Relaxed structures from a DFT study of Ag at the Σ9 (221)[1-10] symmetric tilt grain boundary in bcc Mo

They can include metastable forms and reference structures, such as a clean host or a free molecule. Learned potentials proposed many of the starting structures, and made any amorphous part.

A periodic cell (AgMo143), relaxed in r2SCAN with the first 21 atoms held:
144
Lattice="6.6838 6.6838 0 -6.6838 6.6838 0 0 0 25.7116" pbc="T T T"
Mo -2.228 5.874 0.525
Mo 2.228 5.874 0.525
Mo 0 12.558 0.525
Mo 0 4.36 0.55
Mo -2.228 11.044 0.55
Mo 2.228 11.044 0.55
Mo -2.228 2.847 0.97
Mo 2.228 2.847 0.97
Mo 0 9.531 0.97
Mo 0 1.44 1.784
Mo -2.228 8.124 1.784
Mo 2.228 8.124 1.784
Mo -2.228 5.255 23.908
Mo 2.228 5.255 23.908
Mo 0 11.939 23.908
Mo -4.456 6.87 24.622
Mo 0 6.87 24.622
Mo 4.456 6.87 24.622
Mo 0 1.664 24.924
Mo -2.228 8.348 24.924
Mo 2.228 8.348 24.924
Mo -4.455 6.615 2.277
Mo 0 6.615 2.276
Mo 4.456 6.615 2.276
Mo -2.228 5.051 2.837
Mo 2.228 5.051 2.837
Mo -0.001 11.736 2.837
Mo 0 3.603 3.248
Mo -2.228 10.287 3.247
Mo 2.228 10.288 3.248
Mo -4.456 8.807 3.804
Mo -0.001 8.808 3.803
Mo 4.457 8.808 3.803
Mo -0.001 0.655 4.364
Mo -2.228 7.338 4.364
Mo 2.227 7.339 4.363
Mo -4.456 5.837 4.871
Mo 0 5.837 4.873
Mo 4.455 5.838 4.873
Mo -2.229 4.347 5.389
Mo 2.227 4.347 5.387
Mo -0.001 11.031 5.389
Mo 0 2.863 5.916
Mo -2.228 9.547 5.916
Mo 2.228 9.547 5.914
Mo -4.457 8.065 6.436
Mo -0.001 8.066 6.436
Mo 4.455 8.066 6.436
Mo -2.229 6.575 6.97
Mo 2.228 6.576 6.97
Mo 0 13.259 6.969
Mo -4.455 5.092 7.501
Mo 0.003 5.091 7.494
Mo 4.453 5.092 7.494
Mo -2.226 3.602 8.009
Mo 2.227 3.602 8.009
Mo -0.002 10.285 8.008
Mo 0.001 2.125 8.533
Mo -2.231 8.81 8.532
Mo 2.228 8.811 8.527
Mo -4.456 7.317 9.065
Mo -0.002 7.316 9.067
Mo 4.458 7.316 9.068
Mo -2.221 5.832 9.584
Mo 2.228 5.837 9.588
Mo -0.008 12.516 9.584
Mo 0.006 4.362 10.146
Mo -2.235 11.047 10.146
Mo 2.228 11.043 10.137
Mo -2.222 2.872 10.637
Mo 2.227 2.881 10.644
Mo -0.008 9.556 10.636
Mo 2.228 8.125 11.048
Mo 0.003 1.451 11.06
Mo -2.229 8.135 11.059
Mo -4.456 6.54 11.686
Mo 0 6.527 11.725
Mo 4.456 6.526 11.727
Mo -2.208 5.041 12.055
Mo 2.228 5.058 12.076
Mo -0.021 11.725 12.054
Mo 0.031 0.755 13.382
Mo -2.161 2.241 13.39
Mo 2.228 2.304 13.407
Mo -2.259 7.436 13.382
Mo 2.228 7.51 13.39
Mo -0.069 8.925 13.389
Ag 2.227 10.636 13.495
Mo 0.015 3.807 13.863
Mo -2.244 10.491 13.865
Mo 2.228 5.226 14.646
Mo -2.182 5.211 14.693
Mo -0.046 11.896 14.691
Mo -4.456 6.706 15.139
Mo 0 6.751 15.139
Mo 4.456 6.752 15.138
Mo 0.016 1.614 15.695
Mo -2.245 8.298 15.694
Mo 2.227 8.314 15.712
Mo -2.224 3.057 16.127
Mo 2.228 3.057 16.124
Mo -0.005 9.741 16.126
Mo -4.456 4.547 16.665
Mo 0.015 4.545 16.67
Mo 4.441 4.545 16.67
Mo -2.221 6.014 17.235
Mo 2.227 6.025 17.215
Mo -0.01 12.698 17.234
Mo -4.457 7.519 17.737
Mo -0.008 7.519 17.738
Mo 4.462 7.518 17.738
Mo 0 2.327 18.254
Mo -2.23 9.011 18.253
Mo 2.227 9.009 18.262
Mo -2.222 3.812 18.781
Mo 2.228 3.809 18.788
Mo -0.006 10.495 18.781
Mo -4.457 5.294 19.296
Mo 0.007 5.297 19.303
Mo 4.447 5.297 19.303
Mo 0 0.104 19.838
Mo -2.229 6.788 19.838
Mo 2.227 6.793 19.837
Mo -4.456 8.271 20.359
Mo -0.001 8.274 20.362
Mo 4.458 8.274 20.361
Mo -0.002 3.084 20.876
Mo -2.226 9.768 20.876
Mo 2.227 9.771 20.873
Mo -2.23 4.563 21.39
Mo 2.228 4.559 21.394
Mo 0.001 11.248 21.39
Mo -4.457 6.063 21.943
Mo 0 6.063 21.939
Mo 4.455 6.062 21.939
Mo -0.001 0.856 22.449
Mo -2.229 7.541 22.449
Mo 2.228 7.54 22.448
Mo -2.23 2.338 23.014
Mo 2.227 2.34 23.015
Mo 0.001 9.022 23.015
Mo -0.002 3.824 23.497
Mo -2.228 10.509 23.497
Mo 2.228 10.508 23.495

A periodic cell (AgMo143), relaxed in r2SCAN with the first 21 atoms held:
144
Lattice="6.6838 6.6838 0 -6.6838 6.6838 0 0 0 25.7116" pbc="T T T"
Mo -2.228 5.874 0.525
Mo 2.228 5.874 0.525
Mo 0 12.558 0.525
Mo 0 4.36 0.55
Mo -2.228 11.044 0.55
Mo 2.228 11.044 0.55
Mo -2.228 2.847 0.97
Mo 2.228 2.847 0.97
Mo 0 9.531 0.97
Mo 0 1.44 1.784
Mo -2.228 8.124 1.784
Mo 2.228 8.124 1.784
Mo -2.228 5.255 23.908
Mo 2.228 5.255 23.908
Mo 0 11.939 23.908
Mo -4.456 6.87 24.622
Mo 0 6.87 24.622
Mo 4.456 6.87 24.622
Mo 0 1.664 24.924
Mo -2.228 8.348 24.924
Mo 2.228 8.348 24.924
Mo -4.455 6.613 2.275
Mo 0 6.614 2.276
Mo 4.454 6.613 2.276
Mo -2.227 5.049 2.838
Mo 2.228 5.05 2.839
Mo 0 11.734 2.839
Mo -2.226 10.286 3.246
Mo 2.227 10.285 3.246
Mo 0.001 3.602 3.251
Mo -4.457 8.807 3.804
Mo 0 8.805 3.804
Mo 4.457 8.806 3.805
Mo 0 0.652 4.36
Mo -2.229 7.336 4.365
Mo 2.228 7.336 4.365
Mo -4.456 5.835 4.876
Mo 0 5.833 4.874
Mo 4.458 5.835 4.876
Mo -2.232 4.343 5.389
Mo 2.231 4.342 5.389
Mo -0.001 11.023 5.39
Mo 0 2.861 5.922
Mo -2.231 9.543 5.917
Mo 2.231 9.543 5.917
Mo -4.462 8.06 6.438
Mo 0 8.056 6.44
Mo 4.46 8.061 6.439
Mo -2.231 6.568 6.975
Mo 2.232 6.568 6.975
Mo 0 13.255 6.969
Mo -4.461 5.085 7.504
Mo 0.001 5.083 7.495
Mo 4.463 5.086 7.505
Mo -2.238 3.599 8.023
Mo 2.238 3.599 8.023
Mo 0 10.272 8.005
Mo 0 2.129 8.536
Mo -2.241 8.797 8.52
Mo 2.241 8.797 8.519
Mo -4.461 7.311 9.081
Mo 0.001 7.278 9.057
Mo 4.461 7.311 9.081
Mo -2.239 5.823 9.591
Mo 2.238 5.823 9.591
Mo 0 12.533 9.57
Mo 0 4.353 10.168
Mo -2.188 11.038 10.159
Mo 2.186 11.038 10.16
Mo -2.242 2.879 10.637
Mo 2.241 2.879 10.638
Mo 0 9.461 10.556
Mo 0.001 1.48 11.048
Mo -2.217 8.126 11.047
Mo 2.221 8.128 11.048
Mo 0 6.482 11.766
Mo -4.422 6.56 11.755
Mo 4.423 6.563 11.753
Mo -2.264 5.035 12.087
Mo 2.265 5.035 12.087
Ag -0.001 11.567 12.129
Mo 0 0.779 13.341
Mo -2.225 2.323 13.412
Mo 2.224 2.322 13.413
Mo -2.213 7.475 13.378
Mo 2.212 7.474 13.378
Mo -0.001 8.966 13.374
Mo -0.002 3.823 13.817
Mo -2.24 10.488 13.844
Mo 2.237 10.488 13.846
Mo -2.229 5.228 14.658
Mo 2.227 5.228 14.658
Mo -0.001 11.918 14.695
Mo -4.453 6.74 15.126
Mo 4.452 6.742 15.126
Mo -0.001 6.758 15.141
Mo -0.001 1.616 15.66
Mo -2.23 8.315 15.694
Mo 2.229 8.315 15.694
Mo -2.224 3.065 16.106
Mo 2.222 3.066 16.106
Mo -0.001 9.763 16.118
Mo -0.001 4.546 16.663
Mo -4.453 4.554 16.668
Mo 4.452 4.555 16.669
Mo -2.228 6.025 17.228
Mo 2.225 6.025 17.227
Mo -0.002 12.725 17.238
Mo -4.459 7.528 17.73
Mo 0 7.528 17.738
Mo 4.457 7.528 17.731
Mo -0.002 2.338 18.247
Mo -2.231 9.021 18.251
Mo 2.228 9.022 18.251
Mo -2.228 3.821 18.779
Mo 2.226 3.82 18.779
Mo 0 10.507 18.78
Mo -4.458 5.308 19.302
Mo -0.002 5.306 19.299
Mo 4.454 5.306 19.302
Mo -0.001 0.113 19.836
Mo -2.23 6.799 19.836
Mo 2.229 6.798 19.836
Mo -4.455 8.282 20.359
Mo 0 8.281 20.359
Mo 4.455 8.281 20.358
Mo 0 3.09 20.869
Mo -2.229 9.776 20.871
Mo 2.227 9.775 20.872
Mo -2.228 4.567 21.391
Mo 2.226 4.567 21.391
Mo -0.001 11.252 21.394
Mo -4.457 6.066 21.937
Mo -0.001 6.066 21.936
Mo 4.455 6.066 21.937
Mo -0.001 0.862 22.449
Mo -2.229 7.544 22.449
Mo 2.227 7.545 22.449
Mo -2.228 2.342 23.01
Mo 2.227 2.342 23.011
Mo -0.001 9.025 23.012
Mo -0.001 3.826 23.497
Mo -2.229 10.51 23.495
Mo 2.228 10.511 23.496

A periodic cell (AgMo143), relaxed in r2SCAN with the first 21 atoms held:
144
Lattice="6.6838 6.6838 0 -6.6838 6.6838 0 0 0 25.7116" pbc="T T T"
Mo -2.228 5.874 0.525
Mo 2.228 5.874 0.525
Mo 0 12.558 0.525
Mo 0 4.36 0.55
Mo -2.228 11.044 0.55
Mo 2.228 11.044 0.55
Mo -2.228 2.847 0.97
Mo 2.228 2.847 0.97
Mo 0 9.531 0.97
Mo 0 1.44 1.784
Mo -2.228 8.124 1.784
Mo 2.228 8.124 1.784
Mo -2.228 5.255 23.908
Mo 2.228 5.255 23.908
Mo 0 11.939 23.908
Mo -4.456 6.87 24.622
Mo 0 6.87 24.622
Mo 4.456 6.87 24.622
Mo 0 1.664 24.924
Mo -2.228 8.348 24.924
Mo 2.228 8.348 24.924
Mo -4.455 6.61 2.277
Mo 0 6.609 2.276
Mo 4.457 6.608 2.276
Mo -2.228 5.044 2.836
Mo 2.228 5.044 2.836
Mo 0.001 11.728 2.836
Mo 0 3.597 3.249
Mo -2.227 10.28 3.247
Mo 2.228 10.28 3.248
Mo -4.456 8.798 3.805
Mo -0.001 8.798 3.803
Mo 4.458 8.798 3.802
Mo 0.001 0.644 4.366
Mo -2.228 7.328 4.365
Mo 2.228 7.328 4.363
Mo -4.456 5.826 4.873
Mo 0 5.824 4.874
Mo 4.456 5.824 4.874
Mo -2.229 4.333 5.386
Mo 2.228 4.332 5.387
Mo 0 11.017 5.386
Mo -0.001 2.848 5.918
Mo -2.226 9.531 5.918
Mo 2.229 9.532 5.914
Mo -0.002 8.047 6.436
Mo 4.457 8.046 6.436
Mo -4.456 8.052 6.439
Mo -2.229 6.554 6.968
Mo 2.228 6.552 6.97
Mo 0.003 13.238 6.968
Mo -4.454 5.076 7.501
Mo 0 5.072 7.494
Mo 4.458 5.072 7.495
Mo -2.229 3.58 8.018
Mo 2.228 3.582 8.014
Mo 0.003 10.263 8.017
Mo -0.002 2.102 8.53
Mo -2.224 8.786 8.53
Mo 2.229 8.796 8.502
Mo -4.455 7.282 9.07
Mo -0.012 7.278 9.064
Mo 4.471 7.278 9.064
Mo -2.224 5.809 9.594
Mo 2.228 5.816 9.582
Mo -0.003 12.493 9.594
Mo -0.003 4.334 10.154
Mo -2.223 11.018 10.153
Mo 2.229 11.021 10.177
Mo -2.24 2.837 10.646
Mo 2.229 2.839 10.623
Mo 0.012 9.521 10.647
Mo 2.23 8.08 10.914
Mo 0.005 1.42 11.041
Mo -2.228 8.102 11.041
Mo -4.455 6.496 11.757
Mo 0.026 6.479 11.776
Mo 4.432 6.482 11.773
Mo -2.203 5.034 12.081
Mo 2.231 4.971 12.091
Mo -0.023 11.718 12.08
Ag 2.229 7.48 13.34
Mo -0.008 0.815 13.379
Mo 2.229 2.319 13.408
Mo -2.153 2.361 13.418
Mo -2.219 7.5 13.38
Mo -0.075 9.044 13.417
Mo -0.007 3.847 13.835
Mo -2.222 10.53 13.836
Mo 2.228 10.498 13.866
Mo 2.225 5.199 14.661
Mo -2.236 5.256 14.66
Mo 0.005 11.94 14.659
Mo -4.456 6.761 15.142
Mo 0.043 6.769 15.126
Mo 4.412 6.769 15.126
Mo 0.001 1.632 15.703
Mo -2.232 8.316 15.704
Mo 2.226 8.338 15.734
Mo -2.233 3.079 16.111
Mo 2.227 3.072 16.129
Mo 0.003 9.764 16.111
Mo -4.457 4.572 16.67
Mo -0.01 4.57 16.669
Mo 4.463 4.57 16.668
Mo -2.22 6.039 17.226
Mo 2.226 6.042 17.235
Mo -0.011 12.723 17.226
Mo -4.457 7.532 17.742
Mo -0.001 7.535 17.734
Mo 4.454 7.535 17.734
Mo -0.001 2.347 18.253
Mo -2.229 9.031 18.254
Mo 2.227 9.036 18.269
Mo -2.231 3.83 18.783
Mo 2.227 3.832 18.776
Mo 0.001 10.514 18.783
Mo -4.457 5.317 19.297
Mo -0.004 5.313 19.305
Mo 4.457 5.314 19.304
Mo -0.004 0.123 19.838
Mo -2.226 6.807 19.838
Mo 2.227 6.802 19.835
Mo -4.456 8.287 20.363
Mo -0.001 8.287 20.36
Mo 4.457 8.287 20.36
Mo 0.001 3.098 20.875
Mo -2.23 9.782 20.875
Mo 2.227 9.779 20.879
Mo -2.23 4.573 21.393
Mo 2.227 4.573 21.392
Mo 0.001 11.256 21.392
Mo -4.457 6.072 21.936
Mo 0 6.071 21.94
Mo 4.454 6.072 21.94
Mo 2.228 7.549 22.45
Mo -0.001 0.864 22.451
Mo -2.229 7.548 22.451
Mo -2.227 2.344 23.014
Mo 2.227 2.345 23.017
Mo -0.002 9.029 23.016
Mo -0.002 3.829 23.498
Mo -2.229 10.513 23.497
Mo 2.227 10.513 23.497

A periodic cell (AgMo143), relaxed in r2SCAN with the first 21 atoms held:
144
Lattice="6.6838 6.6838 0 -6.6838 6.6838 0 0 0 25.7116" pbc="T T T"
Mo -2.228 5.874 0.525
Mo 2.228 5.874 0.525
Mo 0 12.558 0.525
Mo 0 4.36 0.55
Mo -2.228 11.044 0.55
Mo 2.228 11.044 0.55
Mo -2.228 2.847 0.97
Mo 2.228 2.847 0.97
Mo 0 9.531 0.97
Mo 0 1.44 1.784
Mo -2.228 8.124 1.784
Mo 2.228 8.124 1.784
Mo -2.228 5.255 23.908
Mo 2.228 5.255 23.908
Mo 0 11.939 23.908
Mo -4.456 6.87 24.622
Mo 0 6.87 24.622
Mo 4.456 6.87 24.622
Mo 0 1.664 24.924
Mo -2.228 8.348 24.924
Mo 2.228 8.348 24.924
Mo -4.455 6.598 2.279
Mo 0.001 6.598 2.272
Mo 4.456 6.597 2.273
Mo -2.23 5.029 2.835
Mo 2.227 5.024 2.834
Mo 0 11.712 2.835
Mo 2.227 10.264 3.246
Mo -0.002 3.581 3.253
Mo -2.228 10.264 3.253
Mo -4.456 8.774 3.804
Mo -0.002 8.775 3.806
Mo 4.458 8.775 3.805
Mo -0.003 0.616 4.365
Mo -2.227 7.299 4.365
Mo 2.227 7.298 4.366
Mo -4.457 5.797 4.881
Mo -0.003 5.793 4.875
Mo 4.456 5.793 4.875
Mo -2.233 4.298 5.386
Mo 2.226 4.3 5.389
Mo 0.002 10.982 5.387
Mo 0.002 2.81 5.923
Mo -2.232 9.494 5.923
Mo 2.228 9.499 5.903
Mo -4.458 8 6.436
Mo -0.008 8.004 6.436
Mo 4.461 8.004 6.436
Mo -2.222 6.507 6.984
Mo 2.226 6.505 6.963
Mo -0.01 13.191 6.983
Mo -4.457 5.034 7.509
Mo -0.015 5.024 7.496
Mo 4.469 5.024 7.496
Mo -2.229 3.525 8.027
Mo 2.227 3.517 8.014
Mo -0.002 10.209 8.027
Mo 2.227 8.764 8.426
Mo -0.011 2.048 8.522
Mo -2.221 8.732 8.521
Mo -4.457 7.216 9.083
Mo 0.022 7.221 9.092
Mo 4.429 7.222 9.093
Mo 2.226 5.671 9.539
Mo -2.22 5.76 9.608
Mo -0.011 12.444 9.608
Mo -0.016 4.259 10.184
Mo -2.214 10.944 10.185
Mo 2.226 10.948 10.161
Mo 2.225 2.754 10.601
Mo -2.214 2.772 10.654
Mo -0.022 9.458 10.653
Ag 2.221 7.921 10.905
Mo -0.008 1.374 11.013
Mo -2.225 8.059 11.012
Mo -4.453 6.442 11.824
Mo 2.227 4.902 12.019
Mo -2.252 4.931 12.073
Mo 4.45 6.311 12.148
Mo 0.026 11.62 12.074
Mo 0.005 6.306 12.161
Mo -0.005 0.868 13.355
Mo 2.231 2.385 13.421
Mo -2.213 7.554 13.354
Mo 2.232 7.665 13.377
Mo -2.213 2.431 13.49
Mo -0.008 9.118 13.49
Mo -0.01 3.904 13.863
Mo -2.215 10.589 13.859
Mo 2.23 10.607 13.861
Mo -2.219 5.35 14.636
Mo 2.23 5.375 14.569
Mo -0.007 12.033 14.637
Mo -4.453 6.814 15.141
Mo 0.007 6.826 15.147
Mo 4.454 6.824 15.146
Mo 0.01 1.69 15.693
Mo -2.236 8.374 15.692
Mo 2.229 8.369 15.702
Mo -2.221 3.149 16.117
Mo 2.23 3.15 16.092
Mo -0.004 9.833 16.117
Mo -4.455 4.623 16.675
Mo 0.013 4.626 16.662
Mo 4.445 4.626 16.662
Mo -2.226 6.093 17.23
Mo 2.228 6.091 17.22
Mo -0.001 12.777 17.231
Mo -4.455 7.589 17.738
Mo 0.002 7.591 17.739
Mo 4.455 7.592 17.738
Mo 0.003 2.393 18.253
Mo -2.23 9.077 18.253
Mo 2.228 9.082 18.267
Mo -2.222 3.876 18.783
Mo 2.229 3.872 18.78
Mo -0.005 10.56 18.783
Mo -4.456 5.357 19.305
Mo 0.002 5.352 19.3
Mo 4.453 5.353 19.301
Mo 0.001 0.159 19.838
Mo -2.229 6.842 19.838
Mo 2.228 6.839 19.837
Mo -4.455 8.321 20.361
Mo -0.001 8.316 20.363
Mo 4.458 8.317 20.363
Mo 0.001 3.125 20.875
Mo -2.229 9.809 20.875
Mo 2.228 9.809 20.872
Mo -2.228 4.596 21.39
Mo 2.228 4.597 21.39
Mo -0.001 11.28 21.39
Mo -4.457 6.089 21.939
Mo 0 6.09 21.939
Mo 4.456 6.09 21.939
Mo 0.001 0.879 22.452
Mo -2.229 7.563 22.451
Mo 2.228 7.564 22.452
Mo -2.228 2.358 23.009
Mo 2.228 2.356 23.012
Mo 0.001 9.042 23.01
Mo -0.001 3.836 23.496
Mo -2.229 10.52 23.496
Mo 2.228 10.52 23.497

A periodic cell (AgMo143), relaxed in r2SCAN with the first 21 atoms held:
144
Lattice="6.6838 6.6838 0 -6.6838 6.6838 0 0 0 25.7116" pbc="T T T"
Mo -2.228 5.874 0.525
Mo 2.228 5.874 0.525
Mo 0 12.558 0.525
Mo 0 4.36 0.55
Mo -2.228 11.044 0.55
Mo 2.228 11.044 0.55
Mo -2.228 2.847 0.97
Mo 2.228 2.847 0.97
Mo 0 9.531 0.97
Mo 0 1.44 1.784
Mo -2.228 8.124 1.784
Mo 2.228 8.124 1.784
Mo -2.228 5.255 23.908
Mo 2.228 5.255 23.908
Mo 0 11.939 23.908
Mo -4.456 6.87 24.622
Mo 0 6.87 24.622
Mo 4.456 6.87 24.622
Mo 0 1.664 24.924
Mo -2.228 8.348 24.924
Mo 2.228 8.348 24.924
Mo -4.457 6.629 2.28
Mo -0.001 6.63 2.279
Mo 4.455 6.631 2.279
Mo -2.23 5.07 2.843
Mo 2.229 5.072 2.844
Mo 0 11.756 2.844
Mo 0.001 3.623 3.244
Mo -2.229 10.307 3.245
Mo 2.229 10.306 3.247
Mo -4.457 8.834 3.804
Mo 0 8.833 3.805
Mo 4.457 8.833 3.805
Mo -0.001 0.689 4.365
Mo -2.228 7.371 4.364
Mo 2.226 7.37 4.363
Mo -4.456 5.872 4.877
Mo 0 5.869 4.875
Mo 4.457 5.871 4.876
Mo -2.226 4.384 5.388
Mo 2.225 4.385 5.389
Mo -0.001 11.066 5.385
Mo -0.001 2.905 5.923
Mo -2.229 9.589 5.918
Mo 2.228 9.59 5.919
Mo -4.454 8.113 6.441
Mo -0.002 8.111 6.442
Mo 4.451 8.114 6.44
Mo -2.229 6.623 6.968
Mo 2.227 6.624 6.967
Mo -0.001 13.31 6.969
Mo -4.461 5.142 7.493
Mo 0 5.141 7.496
Mo 4.462 5.143 7.494
Mo -2.23 3.657 8.018
Mo 2.23 3.659 8.017
Mo -0.001 10.346 8.015
Mo -0.001 2.187 8.544
Mo -2.229 8.87 8.546
Mo 2.228 8.868 8.546
Mo -4.453 7.379 9.066
Mo -0.001 7.38 9.066
Mo 4.452 7.378 9.067
Mo -2.226 5.883 9.573
Mo 2.225 5.882 9.573
Mo 0 12.593 9.575
Mo -0.001 4.409 10.148
Mo -2.226 11.106 10.129
Mo 2.224 11.107 10.127
Mo -2.226 2.939 10.676
Mo 2.222 2.939 10.677
Mo -0.001 9.645 10.677
Mo -0.001 1.512 11.116
Mo -2.22 8.193 11.083
Mo 2.219 8.194 11.082
Mo -4.442 6.632 11.685
Mo -0.001 6.619 11.691
Mo 4.439 6.631 11.685
Mo -2.236 5.116 12.091
Mo 2.232 5.117 12.092
Mo 0 11.825 12.09
Mo -2.238 10.437 12.967
Mo 2.238 10.438 12.968
Mo -0.001 0.751 13.443
Mo -2.216 2.287 13.389
Mo 2.216 2.285 13.388
Mo -2.21 7.436 13.418
Mo 2.207 7.439 13.417
Mo -0.001 8.952 13.41
Mo 0.001 3.793 13.765
Mo -2.261 5.14 14.668
Mo 2.266 5.14 14.667
Ag 0.002 11.623 14.669
Mo 0.001 6.638 15.09
Mo -4.449 6.685 15.08
Mo 4.449 6.683 15.078
Mo 0 1.59 15.72
Mo -2.236 8.255 15.725
Mo 2.234 8.255 15.725
Mo -2.24 3.015 16.123
Mo 2.241 3.015 16.123
Mo 0 9.566 16.238
Mo -4.488 4.488 16.64
Mo 0.001 4.498 16.643
Mo -2.193 11.173 16.639
Mo -2.238 5.972 17.209
Mo 2.238 5.972 17.208
Mo 0 12.67 17.234
Mo -4.465 7.471 17.722
Mo 4.465 7.472 17.721
Mo 0 7.439 17.75
Mo 0 2.292 18.248
Mo -2.247 8.959 18.273
Mo 2.246 8.959 18.273
Mo -2.233 3.769 18.77
Mo 2.235 3.769 18.77
Mo 0.001 10.444 18.79
Mo -4.458 5.258 19.289
Mo 0 5.256 19.3
Mo 4.457 5.257 19.289
Mo 0 0.067 19.832
Mo -2.232 6.751 19.831
Mo 2.232 6.751 19.83
Mo -4.464 8.24 20.357
Mo 0 8.238 20.358
Mo 4.465 8.24 20.358
Mo 0 3.058 20.867
Mo -2.231 9.74 20.871
Mo 2.231 9.741 20.87
Mo -2.233 4.535 21.388
Mo 2.232 4.536 21.389
Mo -0.001 11.219 21.386
Mo -4.457 6.042 21.936
Mo 0 6.039 21.938
Mo 4.457 6.042 21.936
Mo 0 0.84 22.448
Mo -2.229 7.522 22.443
Mo 2.229 7.523 22.443
Mo -2.228 2.326 23.009
Mo 2.227 2.327 23.011
Mo 0.001 9.008 23.011
Mo -0.001 3.817 23.492
Mo -2.227 10.498 23.497
Mo 2.225 10.499 23.497

A periodic cell (Mo144), relaxed in r2SCAN with the first 21 atoms held:
144
Lattice="6.6838 6.6838 0 -6.6838 6.6838 0 0 0 25.7116" pbc="T T T"
Mo -2.228 5.874 0.525
Mo 2.228 5.874 0.525
Mo 0 12.558 0.525
Mo 0 4.36 0.55
Mo -2.228 11.044 0.55
Mo 2.228 11.044 0.55
Mo -2.228 2.847 0.97
Mo 2.228 2.847 0.97
Mo 0 9.531 0.97
Mo 0 1.44 1.784
Mo -2.228 8.124 1.784
Mo 2.228 8.124 1.784
Mo -2.228 5.255 23.908
Mo 2.228 5.255 23.908
Mo 0 11.939 23.908
Mo -4.456 6.87 24.622
Mo 0 6.87 24.622
Mo 4.456 6.87 24.622
Mo 0 1.664 24.924
Mo -2.228 8.348 24.924
Mo 2.228 8.348 24.924
Mo -4.457 6.627 2.281
Mo -0.001 6.628 2.28
Mo 4.455 6.628 2.28
Mo -2.23 5.068 2.843
Mo 2.229 5.069 2.844
Mo -0.001 11.753 2.843
Mo 0 3.621 3.247
Mo -2.228 10.304 3.246
Mo 2.229 10.304 3.246
Mo -4.458 8.83 3.804
Mo -0.001 8.831 3.806
Mo 4.457 8.83 3.804
Mo -0.001 0.685 4.366
Mo -2.228 7.368 4.365
Mo 2.226 7.369 4.365
Mo -4.457 5.869 4.879
Mo 0 5.867 4.877
Mo 4.456 5.869 4.879
Mo -2.227 4.381 5.39
Mo 2.226 4.381 5.39
Mo -0.001 11.062 5.388
Mo -0.001 2.902 5.921
Mo -2.23 9.585 5.919
Mo 2.229 9.585 5.919
Mo -4.455 8.109 6.443
Mo -0.002 8.106 6.445
Mo 4.452 8.108 6.443
Mo -2.227 6.619 6.971
Mo 2.226 6.619 6.97
Mo -0.001 13.306 6.971
Mo -4.46 5.137 7.497
Mo 0 5.135 7.499
Mo 4.461 5.137 7.498
Mo -2.232 3.655 8.021
Mo 2.23 3.655 8.021
Mo -0.001 10.337 8.018
Mo -0.001 2.177 8.543
Mo -2.229 8.863 8.55
Mo 2.227 8.863 8.549
Mo -4.451 7.371 9.064
Mo 0 7.372 9.072
Mo 4.449 7.371 9.064
Mo -2.227 5.878 9.58
Mo 2.227 5.877 9.58
Mo 0 12.573 9.587
Mo -2.223 11.098 10.137
Mo 2.222 11.098 10.136
Mo -0.001 4.41 10.156
Mo -2.229 2.937 10.673
Mo 2.226 2.937 10.673
Mo -0.001 9.625 10.68
Mo 0 1.513 11.076
Mo -2.217 8.182 11.084
Mo 2.216 8.182 11.084
Mo -4.449 6.627 11.687
Mo -0.001 6.594 11.709
Mo 4.448 6.627 11.688
Mo -2.234 5.105 12.099
Mo 2.232 5.106 12.101
Mo -0.001 11.798 12.128
Mo -2.23 10.445 12.99
Mo 2.228 10.444 12.99
Mo -0.001 0.757 13.393
Mo -2.219 2.284 13.401
Mo 2.218 2.281 13.401
Mo -2.227 7.437 13.413
Mo 2.224 7.439 13.414
Mo -0.001 8.972 13.394
Mo 0 3.789 13.813
Mo -2.232 5.142 14.681
Mo 2.233 5.143 14.681
Mo 0 11.824 14.713
Mo -4.461 6.649 15.097
Mo 4.462 6.648 15.096
Mo 0 6.676 15.109
Mo 0 1.56 15.71
Mo -2.243 8.259 15.714
Mo 2.241 8.259 15.713
Mo -2.23 3.006 16.122
Mo 2.231 3.006 16.123
Mo 0.001 9.685 16.128
Mo -4.452 4.494 16.645
Mo 4.453 4.494 16.645
Mo 0 4.497 16.657
Mo -2.227 5.981 17.213
Mo 2.226 5.98 17.212
Mo -0.001 12.653 17.219
Mo -4.461 7.472 17.726
Mo 0 7.47 17.73
Mo 4.46 7.472 17.725
Mo 0 2.289 18.248
Mo -2.227 8.97 18.254
Mo 2.226 8.97 18.254
Mo -2.224 3.769 18.778
Mo 2.225 3.769 18.778
Mo 0 10.455 18.776
Mo -4.453 5.264 19.294
Mo -0.001 5.264 19.294
Mo 4.451 5.264 19.294
Mo 0 0.071 19.83
Mo -2.228 6.756 19.83
Mo 2.228 6.757 19.83
Mo -4.457 8.244 20.354
Mo 0.001 8.245 20.356
Mo 4.458 8.244 20.353
Mo -0.001 3.059 20.87
Mo -2.227 9.742 20.868
Mo 2.226 9.742 20.867
Mo -2.229 4.537 21.386
Mo 2.228 4.537 21.386
Mo -0.001 11.224 21.384
Mo -4.456 6.042 21.935
Mo 0 6.043 21.935
Mo 4.455 6.042 21.935
Mo 0 0.84 22.442
Mo -2.229 7.524 22.442
Mo 2.229 7.524 22.442
Mo -2.23 2.325 23.01
Mo 2.228 2.325 23.01
Mo 0 9.009 23.011
Mo -0.001 3.816 23.493
Mo -2.228 10.5 23.492
Mo 2.226 10.501 23.492
